Relaxed point defects in LaAg2Sb2 (Cmcm)

Each is one defect in a periodic cell, named by the atoms that it adds and removes. Nearby atoms may have rearranged, and its site needn't be the most stable one. Unless it was free, the lattice is the bulk crystal's, which may come from another functional.

One interstitial H atom (Ag16HLa8Sb16), relaxed in r2SCAN+rVV10 with the lattice free:
41
Lattice="8.8412 0.0013 -0.0192 4.4015 0.0024 8.7529 15.4417 -12.6996 13.1076" pbc="T T T"
Ag 8.837 -0.913 1.071
Ag 4.408 -0.942 1.16
Ag 6.627 -0.9 3.274
Ag 11.031 -0.901 3.261
Sb 6.594 -2.761 5.436
Sb 11.049 -2.758 5.431
Ag 8.824 -0.938 5.406
Ag 4.403 -0.922 5.461
Sb 11.022 -6.35 7.635
Sb 15.454 -6.349 7.627
La 13.238 -3.784 7.63
La 8.817 -3.74 7.639
Ag 6.55 -0.927 7.645
H 8.784 -0.924 7.566
Ag 11.103 -0.925 7.632
La 15.445 -8.917 9.813
La 19.865 -8.913 9.808
Sb 13.23 -6.34 9.821
Sb 17.657 -6.332 9.802
Sb 11.037 -2.739 9.839
Sb 15.428 -2.749 9.828
Sb 13.213 -9.987 12.014
Sb 17.668 -9.981 12.003
Sb 11.019 -6.358 12.016
Sb 15.438 -6.364 12.007
La 8.807 -3.784 12.013
La 13.228 -3.777 12.019
Ag 17.627 -11.776 14.213
Ag 22.078 -11.783 14.202
La 15.433 -8.918 14.201
La 19.856 -8.913 14.187
Sb 13.221 -6.331 14.21
Sb 17.647 -6.34 14.194
Ag 19.848 -11.745 16.385
Ag 24.272 -11.748 16.374
Sb 17.639 -9.924 16.383
Sb 22.062 -9.932 16.373
Ag 22.024 -11.772 18.548
Ag 17.666 -11.773 18.555
Ag 24.265 -11.773 20.769
Ag 19.846 -11.745 20.757
